Relaxed surfaces of GaAl4Sb5 (Imm2)

Miller indices refer to the conventional cell with roughly a = 4.4 Å, b = 22.0 Å, c = 6.2 Å. A slab's termination, or an adsorbate's site, needn't be the most stable one. Unless it was free, the lattice is the bulk crystal's, which may come from another functional.

A (010) slab (4 Al, 1 Ga and 5 Sb atoms), relaxed in r2SCAN+rVV10:
10
Lattice="4.3503 0 0 0 6.1421 0 0 0 22.9741" pbc="T T F"
Sb 0 4.69 6.886
Al 2.175 3.422 7.674
Al 0 5.974 9.239
Sb 2.175 1.382 9.337
Ga 2.175 2.952 11.487
Sb 0 4.498 11.487
Sb 2.175 1.382 13.637
Al 0 5.974 13.735
Al 2.175 3.422 15.3
Sb 0 4.69 16.088

A (152) slab (20 Al, 5 Ga and 25 Sb atoms), relaxed in r2SCAN+rVV10 with the first 10 atoms held:
50
Lattice="10.6501 0 0 3.5597 12.5451 0 0 0 22.9893" pbc="T T F"
Al 3.548 1.248 11.493
Sb 6.211 1.243 11.491
Sb 2.665 3.763 11.499
Al 10.652 3.755 11.493
Al 7.103 6.28 11.503
Sb 9.767 6.27 11.498
Al 3.554 8.788 11.501
Sb 6.217 8.793 11.504
Ga 10.656 11.291 11.496
Sb 13.31 11.297 11.486
Sb 6.296 1.406 6.891
Sb 2.782 3.906 6.89
Sb 9.881 6.433 6.891
Sb 6.331 8.937 6.887
Sb 13.439 11.471 6.897
Ga 3.794 1.613 7.674
Al 10.921 4.135 7.675
Al 7.371 6.643 7.676
Al 3.819 9.162 7.666
Al 10.921 11.664 7.673
Al 7.067 2.451 9.239
Al 3.519 4.97 9.245
Al 10.622 7.484 9.247
Al 7.07 9.99 9.242
Sb 9.739 2.467 9.33
Sb 6.192 4.98 9.341
Sb 2.645 7.497 9.333
Sb 9.744 10.008 9.344
Sb 6.184 12.51 9.338
Ga 14.174 12.502 9.252
Sb 9.738 10.003 13.643
Al 7.063 2.452 13.748
Sb 9.736 2.475 13.662
Sb 6.187 4.98 13.659
Sb 2.639 7.499 13.658
Ga 7.081 9.997 13.73
Sb 6.192 12.503 13.652
Al 14.168 12.494 13.745
Al 3.515 4.974 13.757
Al 10.615 7.479 13.755
Al 3.811 1.619 15.318
Al 10.914 4.142 15.324
Al 7.365 6.644 15.322
Ga 3.817 9.143 15.323
Al 10.915 11.661 15.311
Sb 6.321 1.409 16.107
Sb 2.773 3.915 16.108
Sb 9.874 6.436 16.115
Sb 6.329 8.958 16.079
Sb 13.428 11.43 16.094

A (100) slab (20 Al, 5 Ga and 25 Sb atoms), relaxed in r2SCAN+rVV10:
50
Lattice="6.1421 0 0 0 21.7291 0 0 0 22.9805" pbc="T T F"
Sb 4.532 2.155 6.884
Sb 4.524 6.518 6.874
Sb 4.488 10.865 6.895
Sb 4.524 15.211 6.874
Sb 4.532 19.574 6.884
Ga 5.808 0 7.672
Al 5.789 4.343 7.668
Al 5.791 8.698 7.653
Al 5.791 13.031 7.653
Al 5.789 17.387 7.668
Al 3.237 2.169 9.235
Al 3.24 6.528 9.227
Al 3.24 15.202 9.227
Al 3.237 19.56 9.235
Sb 1.681 0 9.341
Sb 1.692 4.35 9.321
Sb 1.683 8.699 9.322
Ga 3.225 10.865 9.255
Sb 1.683 13.03 9.322
Sb 1.692 17.38 9.321
Ga 0.112 0 11.49
Sb 4.707 2.167 11.49
Al 0.128 4.342 11.49
Sb 4.699 6.514 11.49
Al 0.117 8.691 11.49
Sb 4.694 10.865 11.49
Al 0.117 13.038 11.49
Sb 4.699 15.215 11.49
Al 0.128 17.387 11.49
Sb 4.707 19.562 11.49
Sb 1.681 0 13.639
Al 3.237 2.169 13.745
Sb 1.692 4.35 13.66
Sb 1.683 8.699 13.658
Ga 3.225 10.865 13.725
Sb 1.683 13.03 13.658
Sb 1.692 17.38 13.66
Al 3.237 19.56 13.745
Al 3.24 6.528 13.754
Al 3.24 15.202 13.754
Ga 5.808 0 15.309
Al 5.789 4.343 15.313
Al 5.791 8.698 15.328
Al 5.791 13.031 15.328
Al 5.789 17.387 15.313
Sb 4.532 2.155 16.097
Sb 4.524 6.518 16.107
Sb 4.488 10.865 16.086
Sb 4.524 15.211 16.107
Sb 4.532 19.574 16.097

A (110) slab (24 Al, 6 Ga and 30 Sb atoms), relaxed in r2SCAN+rVV10:
60
Lattice="6.1421 0 0 0 22.1603 0 0 0 27.0769" pbc="T T F"
Sb 4.312 1.962 7.377
Sb 2.368 12.597 7.767
Sb 4.302 6.334 8.068
Sb 1.78 17.481 8.069
Ga 5.046 21.611 8.104
Al 5.573 3.996 8.499
Al 2.973 15.121 8.551
Al 3.296 19.68 8.842
Al 5.527 8.414 9.146
Sb 4.486 10.967 9.223
Sb 1.409 21.601 9.233
Al 2.913 1.637 9.616
Al 0.397 12.723 9.664
Sb 5.069 14.937 10.128
Sb 1.454 3.816 10.188
Al 2.982 6.015 10.388
Al 0.389 17.172 10.369
Sb 1.465 8.215 10.87
Sb 4.774 19.129 10.992
Ga 3.127 10.288 11.434
Ga 0.043 21.295 11.479
Sb 4.519 1.222 11.803
Sb 1.714 12.418 11.936
Al 6.011 3.381 12.304
Al 3.404 14.505 12.26
Sb 4.471 5.572 12.609
Sb 1.755 16.59 12.601
Al 6.134 7.637 13.072
Al 3.199 18.738 13.079
Sb 4.684 9.804 13.509
Sb 1.613 20.874 13.568
Al 3.063 0.881 14.005
Al 0.128 11.941 13.998
Sb 1.399 2.946 14.468
Sb 4.826 14.089 14.476
Al 2.94 5.137 14.773
Al 0.333 16.174 14.817
Sb 4.785 18.261 15.14
Sb 1.448 7.296 15.274
Ga 3.114 9.384 15.598
Ga 0.056 20.391 15.643
Sb 1.703 11.549 16.085
Sb 4.536 0.304 16.207
Al 6.053 2.503 16.689
Al 3.46 13.506 16.708
Sb 4.525 4.703 16.889
Sb 1.998 15.742 16.949
Al 3.468 17.955 17.413
Al 5.984 6.881 17.461
Sb 4.481 9.078 17.844
Al 2.456 0.104 17.93
Sb 1.414 19.711 17.854
Al 0.225 10.998 18.235
Al 6.044 15.557 18.526
Al 2.502 4.522 18.578
Sb 1.231 2.184 19.008
Ga 1.975 9.067 18.973
Sb 4.852 13.197 19.008
Sb 5.439 18.082 19.31
Sb 1.241 6.556 19.7
